Relaxed point defects in CaSn2O5 (Cmcm)

Each is one defect in a periodic cell, named by the atoms that it adds and removes. Nearby atoms may have rearranged, and its site needn't be the most stable one. Unless it was free, the lattice is the bulk crystal's, which may come from another functional.

Ga in place of one Sn atom (Ca10GaO50Sn19, charge -1), loosely relaxed in r2SCAN:
80
Lattice="0 0 -10.7317 0 10.7701 0 9.8646 5.3851 0" pbc="T T T"
O 0.001 3.31 -10.179
O 3.955 3.304 -10.168
O 1.974 8.681 -10.162
O 5.911 8.689 -10.169
O 7.893 14.068 -10.162
Sn 1.97 3.959 -10.061
Sn 5.925 3.958 -10.056
Sn 3.942 9.343 -10.056
Sn 7.896 9.344 -10.061
Sn 0.001 9.356 -10.04
O 1.969 5.9 -9.57
O 5.905 5.894 -9.565
O 9.863 5.913 -9.572
O 3.957 11.279 -9.565
O 7.889 11.285 -9.571
O 1.982 3.274 -8.065
O 7.884 8.66 -8.065
Ca 0 2.085 -8.026
O 5.922 3.261 -8.049
Ca 1.958 7.465 -8.036
Ca 5.926 7.467 -8.048
O 3.944 8.645 -8.049
O 0.001 8.676 -8.038
Ca 3.94 12.852 -8.048
Ca 7.907 12.851 -8.037
O 0.004 0.558 -6.506
O 1.989 5.882 -6.53
O 5.931 5.887 -6.541
O 3.938 11.272 -6.542
O 7.883 11.268 -6.53
O 0.001 3.337 -5.958
Sn 1.946 3.94 -6.022
Sn 5.915 3.954 -6.035
Sn 3.952 9.339 -6.035
Sn 7.921 9.325 -6.023
Sn 0.001 9.418 -6.005
O 3.937 3.302 -5.937
O 1.977 8.687 -5.922
O 5.929 8.688 -5.938
O 7.889 14.073 -5.922
O 1.92 2.077 -4.818
O 0.001 7.469 -4.799
O 3.971 7.461 -4.802
O 7.947 7.463 -4.817
O 5.896 12.846 -4.803
Ga 0.001 1.382 -4.716
Sn 1.98 6.812 -4.695
Sn 5.977 6.814 -4.7
Sn 3.889 12.197 -4.699
Sn 7.887 12.198 -4.695
O 1.985 4.884 -4.185
O 5.912 4.878 -4.198
O 3.951 10.262 -4.197
O 7.878 10.269 -4.185
O 9.862 15.713 -4.186
O 0.001 2.072 -2.673
Ca 1.92 3.268 -2.709
Ca 5.902 3.299 -2.691
O 1.979 7.514 -2.685
O 5.94 7.499 -2.682
Ca 0.002 8.727 -2.712
Ca 3.966 8.683 -2.691
Ca 7.948 8.654 -2.708
O 3.927 12.884 -2.682
O 7.888 12.899 -2.685
O 1.985 4.861 -1.18
O 5.932 4.869 -1.169
O 0.004 10.238 -1.15
O 7.89 10.247 -1.18
O 3.937 10.253 -1.17
Sn 0.001 1.416 -0.703
Sn 1.968 6.799 -0.689
Sn 5.924 6.807 -0.681
Sn 3.943 12.191 -0.681
Sn 7.898 12.185 -0.689
O 1.982 2.078 -0.551
O 0.001 7.462 -0.571
O 3.945 7.46 -0.572
O 7.884 7.464 -0.551
O 5.92 12.846 -0.574

Ga in place of one Sn atom (Ca10GaO50Sn19, charge +1), loosely relaxed in r2SCAN:
80
Lattice="0 0 -10.7317 0 10.7701 0 9.8646 5.3851 0" pbc="T T T"
O 3.944 3.301 -10.167
O 1.972 8.677 -10.186
O 5.924 8.687 -10.169
O 7.894 14.062 -10.183
O 0.002 3.249 -10.101
Sn 5.913 3.965 -10.061
Sn 0.001 9.311 -10.131
Sn 3.953 9.35 -10.062
Sn 1.963 3.943 -10.044
Sn 7.905 9.328 -10.044
O 1.93 5.877 -9.583
O 5.885 5.894 -9.555
O 3.964 11.279 -9.557
O 7.909 11.262 -9.582
O 9.863 5.827 -9.513
O 0.001 8.483 -8.15
Ca 2.067 7.4 -8.088
O 3.958 8.669 -8.05
Ca 7.798 12.785 -8.086
O 1.939 3.24 -8.03
O 5.907 3.282 -8.05
Ca 5.929 7.473 -8.049
O 7.928 8.625 -8.029
Ca 3.935 12.857 -8.049
Ca 0.001 1.993 -7.936
O 1.941 5.892 -6.514
O 5.977 5.904 -6.533
O 3.902 11.289 -6.533
O 7.94 11.278 -6.513
O 0.012 0.228 -6.303
Sn 0.001 9.006 -6.211
Sn 1.977 3.954 -6.026
Sn 5.908 3.97 -6.047
Sn 7.889 9.34 -6.026
Sn 3.957 9.355 -6.046
O 0 3.286 -5.897
O 3.946 3.316 -5.935
O 1.977 8.644 -5.938
O 5.919 8.701 -5.935
O 7.89 14.032 -5.937
O 1.933 2.137 -4.788
O 0.001 7.489 -4.773
O 3.979 7.461 -4.809
O 7.934 7.522 -4.787
O 0.005 10.755 -4.779
O 5.888 12.847 -4.81
Sn 2.026 6.789 -4.666
Sn 5.976 6.814 -4.686
Sn 3.89 12.198 -4.686
Sn 7.839 12.175 -4.666
Ga 0.001 1.864 -4.485
O 1.98 4.872 -4.175
O 5.968 4.872 -4.204
O 3.885 10.255 -4.204
O 7.87 10.258 -4.175
Ca 0.001 8.774 -2.763
Ca 2.009 3.307 -2.651
Ca 5.895 3.306 -2.686
O 5.922 7.479 -2.673
O 1.954 7.551 -2.703
Ca 3.973 8.69 -2.685
O 3.945 12.865 -2.674
O 7.912 12.935 -2.703
O 0.001 2.193 -2.617
Ca 7.858 8.693 -2.649
O 1.964 4.872 -1.163
O 5.94 4.869 -1.169
O 0.002 10.309 -1.221
O 3.942 10.255 -1.17
O 7.931 10.258 -1.162
Sn 1.97 6.804 -0.696
Sn 5.913 6.799 -0.667
O 0 7.509 -0.658
Sn 3.953 12.185 -0.669
Sn 7.895 12.191 -0.695
Sn 0.001 1.448 -0.623
O 3.94 7.461 -0.567
O 5.925 12.847 -0.568
O 1.976 2.071 -0.532
O 7.89 7.455 -0.53

Ga in place of one Sn atom (Ca10GaO50Sn19, charge +3), loosely relaxed in r2SCAN:
80
Lattice="0 0 -10.7317 0 10.7701 0 9.8646 5.3851 0" pbc="T T T"
O 3.947 3.287 -10.167
O 1.97 8.661 -10.161
O 5.915 8.676 -10.166
O 7.894 14.05 -10.164
O 0 3.281 -10.149
Sn 1.971 3.926 -10.05
Sn 0 9.311 -10.056
Sn 5.92 3.927 -10.046
Sn 3.941 9.316 -10.046
Sn 7.893 9.309 -10.049
O 1.974 5.868 -9.608
O 5.927 5.868 -9.577
O 3.974 11.254 -9.577
O 7.928 11.255 -9.607
O 0.012 0.475 -9.542
O 1.967 3.258 -8.05
Ca 1.986 7.418 -8.055
O 0.001 8.607 -8.058
O 7.898 8.642 -8.05
Ca 7.874 12.812 -8.055
Ca 0 2.075 -7.999
O 5.914 3.243 -8.05
Ca 5.926 7.459 -8.048
O 3.944 8.628 -8.049
Ca 3.933 12.835 -8.049
O 1.962 5.86 -6.501
O 5.943 5.865 -6.526
O 7.901 11.247 -6.502
O 3.907 11.251 -6.528
O 9.859 5.838 -6.402
Sn 5.907 3.925 -6.054
Sn 0.002 9.244 -6.08
Sn 3.957 9.315 -6.054
Sn 1.957 3.919 -6.03
Sn 7.911 9.302 -6.031
O 0.002 3.294 -5.926
O 3.932 3.289 -5.936
O 1.981 8.661 -5.935
O 5.933 8.677 -5.936
O 7.886 14.05 -5.935
O 1.925 2.097 -4.802
O 0.002 7.497 -4.786
O 3.971 7.474 -4.806
O 7.942 7.482 -4.801
O 5.894 12.856 -4.806
Sn 1.993 6.835 -4.675
Sn 5.97 6.839 -4.684
Sn 3.896 12.217 -4.686
Sn 7.875 12.227 -4.674
Ga 0 1.582 -4.624
O 0.004 10.455 -4.344
O 1.987 4.908 -4.184
O 5.921 4.896 -4.22
O 3.956 10.278 -4.221
O 7.892 10.295 -4.187
O 0.005 2.11 -2.673
Ca 1.945 3.286 -2.696
Ca 5.891 3.314 -2.691
O 5.938 7.508 -2.683
O 1.974 7.553 -2.697
Ca 3.978 8.708 -2.691
Ca 7.929 8.667 -2.696
Ca 0.005 8.772 -2.733
O 3.929 12.887 -2.683
O 7.898 12.942 -2.696
O 1.95 4.894 -1.169
O 5.917 4.892 -1.152
O 3.912 10.274 -1.151
O 7.884 10.281 -1.169
O 9.853 15.675 -1.152
Sn 0.003 1.457 -0.685
Sn 1.971 6.838 -0.712
Sn 5.922 6.834 -0.688
Sn 3.947 12.212 -0.687
Sn 7.9 12.228 -0.713
O 0.004 7.498 -0.615
O 3.946 7.475 -0.577
O 7.892 7.476 -0.55
O 5.922 12.858 -0.578
O 1.977 2.091 -0.549

Ga in place of one Sn atom (Ca10GaO50Sn19, charge +2, atomic moments summing to 0.9 μB), loosely relaxed in r2SCAN:
80
Lattice="0 0 -10.7317 0 10.7701 0 9.8646 5.3851 0" pbc="T T T"
O 3.945 3.301 -10.164
O 1.976 8.678 -10.183
O 5.925 8.686 -10.164
O 7.893 14.064 -10.182
O 0.003 3.248 -10.096
Sn 5.913 3.963 -10.056
Sn 0.003 9.31 -10.132
Sn 3.956 9.348 -10.057
Sn 1.966 3.927 -10.039
Sn 7.904 9.311 -10.037
O 1.94 5.867 -9.597
O 5.889 5.892 -9.556
O 3.973 11.277 -9.556
O 7.913 11.252 -9.595
O 0.002 0.438 -9.51
O 0.002 8.452 -8.165
Ca 2.085 7.392 -8.096
Ca 7.783 12.78 -8.094
O 1.941 3.244 -8.025
O 5.905 3.286 -8.044
Ca 5.931 7.473 -8.045
O 7.927 8.627 -8.024
O 3.963 8.67 -8.045
Ca 3.934 12.859 -8.046
Ca 0.002 2.002 -7.946
O 1.943 5.898 -6.507
O 5.99 5.904 -6.525
O 3.887 11.29 -6.527
O 7.939 11.284 -6.506
O 0.002 0.19 -6.318
Sn 0.002 8.945 -6.234
Sn 1.98 3.959 -6.027
Sn 5.908 3.969 -6.047
Sn 7.887 9.344 -6.027
Sn 3.959 9.354 -6.047
O 0.001 3.293 -5.902
O 3.944 3.319 -5.929
O 1.974 8.65 -5.933
O 5.923 8.704 -5.93
O 7.894 14.037 -5.931
O 0.003 0.042 -4.848
O 1.93 2.142 -4.783
O 0.002 7.482 -4.763
O 3.979 7.471 -4.811
O 7.939 7.527 -4.781
O 5.89 12.857 -4.811
Sn 2.033 6.791 -4.656
Sn 5.977 6.827 -4.68
Sn 3.892 12.211 -4.681
Sn 7.836 12.178 -4.656
Ga 0.002 1.924 -4.469
O 1.978 4.875 -4.168
O 5.973 4.884 -4.207
O 3.882 10.267 -4.207
O 7.876 10.26 -4.168
Ca 5.894 3.318 -2.683
O 5.92 7.485 -2.672
O 1.962 7.558 -2.703
Ca 3.977 8.704 -2.683
Ca 0.003 8.764 -2.747
O 3.951 12.87 -2.673
O 7.907 12.943 -2.702
O 0.003 2.204 -2.609
Ca 2.018 3.308 -2.641
Ca 7.854 8.693 -2.641
O 1.963 4.888 -1.155
O 5.931 4.881 -1.162
O 0.003 10.313 -1.219
O 3.944 10.266 -1.161
O 7.923 10.274 -1.153
Sn 1.974 6.827 -0.7
Sn 5.913 6.811 -0.666
O 0.002 7.512 -0.66
Sn 3.957 12.196 -0.666
Sn 7.894 12.214 -0.699
Sn 0.003 1.448 -0.62
O 3.943 7.471 -0.565
O 5.926 12.857 -0.566
O 1.978 2.074 -0.528
O 7.892 7.459 -0.528

One O vacancy (Ca10O49Sn20, charge +2), loosely relaxed in r2SCAN:
79
Lattice="0 0 -10.7317 0 10.7701 0 9.8646 5.3851 0" pbc="T T T"
O 3.94 3.287 -10.185
O 1.982 8.644 -10.176
O 5.925 8.673 -10.185
O 7.881 14.03 -10.176
O 0.001 3.193 -10.124
Sn 5.908 3.954 -10.053
Sn 3.956 9.335 -10.053
Sn 1.997 3.961 -10.037
Sn 7.868 9.347 -10.039
Sn 9.864 14.431 -10.022
O 1.942 5.897 -9.577
O 6.01 5.889 -9.572
O 3.845 11.271 -9.573
O 7.912 11.283 -9.576
O 1.965 3.258 -8.058
O 5.913 3.274 -8.057
Ca 5.909 7.458 -8.052
O 7.898 8.648 -8.059
O -0.001 8.68 -8.053
O 3.948 8.658 -8.057
Ca 3.954 12.841 -8.052
Ca 2.014 7.443 -8.029
Ca 9.861 7.52 -8.019
Ca 7.846 12.831 -8.028
O 0.001 0.476 -6.614
O 1.916 5.906 -6.522
O 5.904 5.894 -6.545
O 3.969 11.278 -6.546
O 7.954 11.293 -6.523
O -0.001 3.307 -5.984
Sn 1.991 3.979 -6.042
Sn 5.918 3.967 -6.045
Sn 0 9.35 -5.979
Sn 3.944 9.351 -6.044
Sn 7.873 9.367 -6.042
O 3.948 3.305 -5.934
O 1.955 8.697 -5.941
O 5.915 8.692 -5.933
O 7.907 14.084 -5.939
Sn 0 1.47 -4.78
O 1.972 2.093 -4.839
O 3.932 7.473 -4.814
O 7.893 7.481 -4.838
O 5.932 12.86 -4.813
Sn 1.959 6.832 -4.678
Sn 5.907 6.801 -4.705
O -0.001 7.539 -4.723
Sn 3.958 12.183 -4.706
Sn 7.903 12.219 -4.679
O 1.984 4.9 -4.199
O 5.941 4.873 -4.201
O 3.913 10.256 -4.2
O 7.871 10.287 -4.198
O 9.861 15.729 -4.165
O 0 2.196 -2.766
Ca 2.045 3.328 -2.734
Ca 5.907 3.298 -2.694
O 1.942 7.538 -2.661
O 5.915 7.47 -2.689
Ca 3.956 8.68 -2.694
Ca 7.821 8.714 -2.732
O 3.95 12.854 -2.689
O 7.919 12.923 -2.661
Ca 9.863 14.199 -2.599
O 1.918 4.826 -1.163
O 5.904 4.848 -1.167
O 3.967 10.232 -1.166
O 7.955 10.213 -1.163
Sn 0 1.644 -0.844
Sn 2.004 6.762 -0.711
Sn 5.916 6.782 -0.689
O 0.002 10.458 -0.679
Sn 7.858 12.148 -0.71
Sn 3.951 12.166 -0.69
O 1.964 2.066 -0.571
O 3.952 7.438 -0.56
O 7.902 7.45 -0.568
O 5.911 12.825 -0.561
O 9.863 12.824 -0.599

One O vacancy (Ca10O49Sn20, charge +1, atomic moments summing to 0.6 μB), loosely relaxed in r2SCAN:
79
Lattice="0 0 -10.7317 0 10.7701 0 9.8646 5.3851 0" pbc="T T T"
O 3.943 3.293 -10.174
O 1.989 8.662 -10.166
O 5.92 8.679 -10.173
O 7.873 14.047 -10.162
O 0 3.198 -10.142
Sn 1.99 3.959 -10.048
Sn 5.916 3.952 -10.05
Sn 3.947 9.336 -10.05
Sn 7.873 9.348 -10.048
Sn 9.863 14.691 -9.978
O 1.969 5.887 -9.561
O 6.004 5.891 -9.572
O 3.853 11.275 -9.572
O 7.889 11.275 -9.559
O 1.956 3.242 -8.061
Ca 9.862 7.459 -8.059
O 7.907 8.63 -8.061
O 5.907 3.271 -8.045
Ca 1.998 7.452 -8.035
Ca 5.911 7.455 -8.05
O 3.953 8.655 -8.045
Ca 3.952 12.838 -8.049
Ca 7.861 12.84 -8.033
O 9.862 13.99 -7.989
O 0 0.471 -6.599
O 1.934 5.898 -6.528
O 5.9 5.89 -6.537
O 3.971 11.274 -6.537
O 7.936 11.285 -6.527
Sn 1.983 3.968 -6.051
Sn 7.881 9.355 -6.051
O 0 3.288 -5.995
Sn 5.916 3.959 -6.039
Sn -0.001 9.327 -6.002
Sn 3.947 9.342 -6.039
O 3.945 3.301 -5.933
O 1.972 8.687 -5.917
O 5.919 8.687 -5.933
O 7.89 14.075 -5.915
Sn 0 1.452 -4.767
O 1.972 2.087 -4.831
O 3.944 7.461 -4.801
O 7.894 7.475 -4.831
O 5.92 12.847 -4.799
Sn 1.966 6.823 -4.681
Sn 5.915 6.797 -4.697
O 0 7.506 -4.742
Sn 3.951 12.181 -4.697
Sn 7.898 12.211 -4.681
O 1.983 4.889 -4.208
O 5.934 4.868 -4.195
O -0.001 10.316 -4.184
O 3.922 10.251 -4.195
O 7.873 10.277 -4.208
O 9.863 7.6 -2.769
Ca 2.036 3.341 -2.718
Ca 5.919 3.291 -2.686
O 1.946 7.522 -2.665
O 5.919 7.481 -2.691
Ca 3.947 8.674 -2.686
Ca 7.829 8.73 -2.718
O 3.947 12.865 -2.689
O 7.918 12.907 -2.665
Ca 0 8.772 -2.628
O 1.897 4.863 -1.159
O 5.88 4.851 -1.166
O 3.99 10.236 -1.167
O 7.974 10.25 -1.158
O 9.86 15.793 -0.977
Sn 9.863 6.976 -0.847
Sn 1.971 6.805 -0.676
Sn 5.913 6.785 -0.689
Sn 3.952 12.17 -0.689
Sn 7.892 12.191 -0.675
O 1.971 2.079 -0.581
O 3.952 7.437 -0.566
O 7.892 7.466 -0.578
O 5.911 12.823 -0.567
O 9.863 12.918 -0.53

One Ca vacancy (Ca9O50Sn20, charge -2), relaxed in r2SCAN:
79
Lattice="0 0 -10.7317 0 10.7701 0 9.8646 5.3851 0" pbc="T T T"
O 9.863 8.772 -10.356
O 3.947 3.285 -10.171
O 1.976 8.689 -10.16
O 5.917 8.672 -10.173
O 7.886 14.078 -10.162
Sn 5.907 3.947 -10.052
Sn 3.955 9.328 -10.052
Sn 1.934 3.937 -10.014
Sn 7.929 9.329 -10.014
Sn 9.863 14.801 -10.028
O 1.923 5.899 -9.565
O 5.851 5.88 -9.563
O 4.011 11.261 -9.563
O 7.934 11.29 -9.565
O 9.859 5.939 -9.519
O 5.897 3.242 -8.048
O 2.038 3.356 -8.049
Ca 5.992 7.45 -8.048
Ca 1.966 7.463 -8.048
O 3.965 8.623 -8.048
O 7.825 8.75 -8.048
Ca 3.875 12.829 -8.048
Ca 7.893 12.852 -8.048
O 9.863 14.022 -8.047
O 0.001 0.555 -6.58
O 1.925 5.899 -6.531
O 5.852 5.88 -6.534
O 4.015 11.261 -6.533
O 7.94 11.289 -6.53
Sn 1.934 3.936 -6.084
Sn 7.929 9.328 -6.082
Sn -0.001 9.419 -6.068
Sn 5.908 3.948 -6.044
Sn 3.955 9.328 -6.044
O 3.948 3.284 -5.925
O 1.975 8.689 -5.937
O 5.916 8.672 -5.923
O 7.886 14.077 -5.934
O 9.863 8.771 -5.74
Sn -0.001 1.442 -4.767
O 1.997 2.067 -4.802
O -0.001 7.477 -4.791
O 3.938 7.458 -4.788
O 7.868 7.456 -4.8
O 5.925 12.846 -4.787
Sn 1.961 6.794 -4.693
Sn 5.918 6.806 -4.693
Sn 3.948 12.187 -4.693
Sn 7.901 12.183 -4.692
O 2.051 4.862 -4.21
O 5.934 4.869 -4.196
O 3.925 10.25 -4.196
O -0.001 10.276 -4.194
O 7.81 10.251 -4.209
O -0.001 2.099 -2.684
Ca 1.951 3.289 -2.682
Ca 5.923 3.297 -2.682
O 1.963 7.495 -2.682
O 5.911 7.496 -2.683
Ca 0.001 8.715 -2.682
Ca 3.938 8.678 -2.682
Ca 7.915 8.678 -2.682
O 3.952 12.878 -2.682
O 7.899 12.887 -2.682
O 2.053 4.862 -1.155
O 5.935 4.869 -1.169
O 3.929 10.25 -1.169
O 0.004 10.277 -1.169
O 7.815 10.251 -1.156
Sn 1.961 6.793 -0.671
Sn 5.917 6.806 -0.672
Sn 3.947 12.187 -0.671
Sn 7.9 12.183 -0.672
O 1.996 2.067 -0.563
Sn 9.863 6.83 -0.6
O 3.938 7.458 -0.576
O 7.867 7.456 -0.566
O 5.924 12.845 -0.578
O 9.864 12.861 -0.572

One Ca vacancy (Ca9O50Sn20, charge -1, atomic moments summing to 0.9 μB), loosely relaxed in r2SCAN:
79
Lattice="0 0 -10.7317 0 10.7701 0 9.8646 5.3851 0" pbc="T T T"
O 9.864 8.76 -10.329
O 3.944 3.284 -10.181
O 1.974 8.686 -10.156
O 5.92 8.672 -10.182
O 7.887 14.074 -10.156
Sn 5.902 3.95 -10.052
Sn 3.959 9.329 -10.052
Sn 1.943 3.947 -10.008
Sn 7.921 9.338 -10.009
Sn 9.863 14.718 -10.021
O 1.899 5.906 -9.576
O 5.843 5.881 -9.564
O 4.016 11.262 -9.565
O 7.957 11.296 -9.576
O 0 0.495 -9.49
O 5.891 3.249 -8.048
O 2.039 3.356 -8.048
Ca 2 7.443 -8.048
Ca 5.986 7.45 -8.048
O 3.971 8.63 -8.048
O 7.825 8.749 -8.048
Ca 3.879 12.829 -8.048
Ca 7.858 12.833 -8.048
O 9.863 13.985 -8.048
O 0 0.495 -6.605
O 1.903 5.906 -6.521
O 5.847 5.881 -6.532
O 4.022 11.262 -6.532
O 7.963 11.296 -6.521
Sn 1.943 3.947 -6.088
Sn 7.92 9.339 -6.087
Sn 9.863 14.716 -6.077
Sn 5.903 3.95 -6.044
Sn 3.96 9.33 -6.044
O 3.944 3.284 -5.915
O 1.974 8.686 -5.942
O 5.919 8.671 -5.914
O 7.887 14.074 -5.941
O 9.863 8.76 -5.767
O 1.987 2.061 -4.819
Sn 9.864 6.887 -4.771
O -0.001 7.504 -4.771
O 3.935 7.458 -4.787
O 7.878 7.45 -4.818
O 5.928 12.846 -4.787
Sn 1.966 6.791 -4.682
Sn 5.916 6.804 -4.693
Sn 3.95 12.185 -4.693
Sn 7.896 12.18 -4.682
O 9.862 15.712 -4.27
O 2.046 4.858 -4.208
O 5.954 4.868 -4.198
O 3.904 10.249 -4.197
O 7.814 10.247 -4.207
O -0.001 2.102 -2.683
Ca 1.967 3.292 -2.682
Ca 5.913 3.3 -2.682
O 1.946 7.52 -2.683
O 5.918 7.488 -2.682
Ca 3.95 8.681 -2.682
Ca 7.899 8.681 -2.682
Ca -0.001 8.768 -2.683
O 3.947 12.871 -2.682
O 7.914 12.908 -2.683
O 2.048 4.859 -1.157
O 5.958 4.867 -1.166
O 3.909 10.25 -1.166
O 7.821 10.248 -1.157
O 0 10.327 -1.097
Sn 1.966 6.791 -0.683
Sn 5.916 6.803 -0.671
Sn 3.949 12.186 -0.671
Sn 7.896 12.181 -0.683
Sn 9.863 6.886 -0.593
O -0.001 7.505 -0.593
O 3.935 7.458 -0.577
O 5.928 12.846 -0.577
O 1.986 2.061 -0.546
O 7.877 7.449 -0.546

One Sn vacancy (Ca10O50Sn19, charge -4), loosely relaxed in r2SCAN:
79
Lattice="0 0 -10.7317 0 10.7701 0 9.8646 5.3851 0" pbc="T T T"
O 4.013 3.322 -10.169
O 1.979 8.658 -10.197
O 5.859 8.708 -10.174
O 7.892 14.043 -10.184
O 0.002 3.323 -10.073
Sn 5.96 3.969 -10.057
Sn 3.912 9.355 -10.063
Sn 1.984 3.91 -10.044
Sn 0.004 9.342 -9.966
Sn 7.885 9.302 -10.042
O 2.009 5.861 -9.572
O 5.812 5.899 -9.565
O 4.057 11.285 -9.568
O 7.859 11.253 -9.566
O 0.062 0.534 -9.52
O 0.011 8.456 -8.151
O 2.061 3.223 -8.081
O 5.99 3.291 -8.069
Ca 5.861 7.49 -8.056
O 7.807 8.615 -8.082
O 3.885 8.678 -8.078
Ca 4.013 12.876 -8.057
Ca 1.963 7.427 -8.035
Ca 7.918 12.818 -8.022
Ca 9.86 7.457 -7.876
O 9.658 5.616 -6.953
O 5.916 5.918 -6.56
O 3.903 11.299 -6.569
O 2.246 5.89 -6.522
O 7.616 11.274 -6.518
O 0.001 3.798 -6.323
O 4.039 3.374 -6.022
Sn 1.978 3.955 -6.034
Sn 5.965 4.001 -6.037
O 5.827 8.762 -6.027
Sn 7.89 9.341 -6.03
Sn 3.902 9.382 -6.043
O 1.983 8.649 -5.928
O 7.878 14.027 -5.888
Sn 9.86 14.877 -5.842
O 2.055 2.223 -4.906
O 7.801 7.618 -4.891
O 0 7.352 -4.825
Sn 1.991 6.805 -4.7
Sn 5.961 6.869 -4.729
O 3.975 7.491 -4.745
Sn 3.897 12.249 -4.732
Sn 7.868 12.187 -4.694
O 5.881 12.868 -4.742
O 1.941 4.898 -4.17
O 5.923 4.928 -4.194
O 3.963 10.31 -4.202
O 7.93 10.283 -4.165
O 0.107 10.185 -4.061
Ca 1.866 3.196 -2.764
Ca 7.994 8.584 -2.757
Ca 5.912 3.323 -2.695
O 1.994 7.486 -2.672
Ca 3.947 8.71 -2.697
O 3.936 12.903 -2.651
O 7.872 12.878 -2.67
O 5.924 7.52 -2.647
Ca 0.004 8.677 -2.642
O 9.862 7.625 -2.32
O 2.022 4.806 -1.18
O 5.995 4.883 -1.167
O 7.846 10.195 -1.176
O 3.874 10.27 -1.171
O 9.839 15.578 -1.069
Sn 1.973 6.748 -0.692
Sn 5.905 6.826 -0.675
Sn 7.897 12.137 -0.688
Sn 3.964 12.21 -0.677
Sn 0.005 1.397 -0.581
O 0.003 7.359 -0.559
O 3.93 7.446 -0.6
O 5.939 12.832 -0.6
O 2.033 2.054 -0.44
O 7.84 7.431 -0.425

One Sn vacancy (Ca10O50Sn19, charge -3, atomic moments summing to 0.9 μB), loosely relaxed in r2SCAN:
79
Lattice="0 0 -10.7317 0 10.7701 0 9.8646 5.3851 0" pbc="T T T"
O 4.017 3.327 -10.183
O 1.96 8.657 -10.156
O 5.855 8.713 -10.185
O 0.004 3.303 -10.05
Sn 1.992 3.917 -10.052
Sn 5.964 3.974 -10.056
Sn 3.908 9.36 -10.059
O 7.91 14.041 -10.149
Sn 0.002 9.313 -10
Sn 7.88 9.303 -10.048
O 1.95 5.867 -9.597
O 5.778 5.901 -9.561
O 4.091 11.286 -9.562
O 7.915 11.254 -9.593
O 0.028 0.471 -9.416
O 2.058 3.242 -8.08
O 5.982 3.291 -8.075
Ca 5.874 7.496 -8.057
O 0.007 8.504 -8.053
O 7.821 8.627 -8.079
O 3.892 8.676 -8.08
Ca 4.003 12.88 -8.056
Ca 2.002 7.394 -8.049
Ca 7.874 12.78 -8.043
Ca 0.009 2.144 -7.874
O 9.68 5.666 -6.764
O 5.924 5.919 -6.561
O 3.898 11.3 -6.566
O 2.241 5.883 -6.513
O 7.619 11.264 -6.512
O 0.004 3.781 -6.287
O 4.034 3.371 -6.019
Sn 1.984 3.953 -6.015
Sn 5.95 4.003 -6.043
O 2.008 8.624 -5.952
O 5.838 8.76 -6.024
Sn 7.891 9.337 -6.013
Sn 3.921 9.384 -6.046
Sn 9.863 14.633 -6.024
O 7.855 13.994 -5.935
O 2.051 2.219 -4.897
O 0.001 7.359 -4.868
O 7.81 7.61 -4.888
Sn 2.013 6.799 -4.689
Sn 5.972 6.861 -4.722
O 3.987 7.486 -4.735
Sn 3.89 12.243 -4.723
Sn 7.847 12.181 -4.688
O 5.872 12.863 -4.732
O 0.032 10.229 -4.339
O 1.95 4.9 -4.153
O 5.946 4.918 -4.198
O 3.938 10.302 -4.203
O 7.929 10.285 -4.151
Ca 1.849 3.181 -2.757
Ca 8.016 8.566 -2.754
Ca 5.896 3.325 -2.691
O 1.958 7.543 -2.691
Ca 3.97 8.712 -2.691
O 7.907 12.923 -2.69
Ca 9.863 14.205 -2.732
O 5.937 7.512 -2.634
O 3.926 12.897 -2.636
O 0.001 2.201 -2.275
O 2.014 4.811 -1.192
O 6.036 4.884 -1.16
O 7.858 10.194 -1.189
O 3.833 10.269 -1.163
O 9.854 15.622 -1.066
Sn 1.957 6.758 -0.72
Sn 5.901 6.825 -0.668
Sn 7.911 12.141 -0.718
Sn 3.968 12.208 -0.668
O 0.002 7.426 -0.596
O 3.911 7.45 -0.599
O 5.958 12.834 -0.599
Sn 0.004 1.413 -0.501
O 2.029 2.04 -0.392
O 7.843 7.421 -0.384

One interstitial O atom (Ca10O51Sn20, charge -2), loosely relaxed in r2SCAN:
81
Lattice="0 0 -10.7317 0 10.7701 0 9.8646 5.3851 0" pbc="T T T"
O 3.95 3.024 -10.237
O 0.164 3.283 -10.18
O 1.915 8.699 -10.229
O 5.979 8.7 -10.232
O 7.728 14.055 -10.184
Sn 3.946 9.286 -10.106
Sn 8.034 9.349 -10.11
Sn 9.725 14.734 -10.109
Sn 2.285 4.286 -9.794
Sn 5.605 4.289 -9.788
O 0.133 0.481 -9.587
O 1.257 6.004 -9.623
O 6.631 6.009 -9.619
O 3.949 11.185 -9.587
O 7.758 11.251 -9.588
O 3.943 5.302 -9.066
Ca 0.029 2.089 -8.112
Ca 2.008 7.397 -8.112
Ca 5.887 7.404 -8.107
O 3.947 8.639 -8.07
O 7.903 8.653 -8.074
Ca 3.947 12.783 -8.086
Ca 7.861 12.86 -8.113
O 9.855 14.035 -8.075
O 2 3.26 -7.979
O 5.893 3.264 -7.976
O 0 0.533 -6.569
O 7.902 11.305 -6.568
O 1.929 5.881 -6.528
O 5.969 5.883 -6.527
O 3.954 11.271 -6.532
Sn 3.948 9.331 -6.07
Sn 0.006 9.359 -6.097
Sn 7.891 9.362 -6.095
Sn 1.985 3.95 -6.006
Sn 5.909 3.952 -6.004
O 1.98 8.675 -5.972
O 5.916 8.678 -5.969
O 3.947 3.304 -5.897
O 9.861 8.707 -5.948
O 7.898 14.093 -5.945
O 1.976 2.084 -4.83
O 3.947 7.436 -4.822
O 0.005 7.482 -4.836
O 7.891 7.482 -4.836
O 5.92 12.856 -4.827
Sn 0.01 1.449 -4.717
Sn 1.954 6.808 -4.706
Sn 5.941 6.812 -4.705
Sn 3.949 12.186 -4.684
Sn 7.886 12.22 -4.715
O 0.042 10.275 -4.251
O 1.957 4.885 -4.168
O 5.929 4.888 -4.166
O 3.942 10.226 -4.215
O 7.848 10.275 -4.25
O 0.005 2.161 -2.763
O 3.948 12.909 -2.767
O 7.893 12.935 -2.764
O 1.939 7.5 -2.694
O 5.955 7.502 -2.694
Ca 3.947 8.618 -2.707
Ca 7.926 8.733 -2.719
Ca 9.837 14.12 -2.719
Ca 1.997 3.348 -2.584
Ca 5.901 3.348 -2.582
O 3.94 10.171 -1.227
O 8.158 10.3 -1.208
O 9.609 15.687 -1.207
O 2.279 4.925 -1.035
O 5.619 4.925 -1.03
O 2.004 1.841 -0.83
O 5.895 12.599 -0.842
Sn 0.065 1.442 -0.688
Sn 1.88 6.852 -0.664
Sn 6.013 6.855 -0.665
O 7.987 7.566 -0.67
Sn 3.949 12.099 -0.737
Sn 7.834 12.211 -0.689
O 9.773 12.954 -0.67
O 3.946 7.458 -0.524
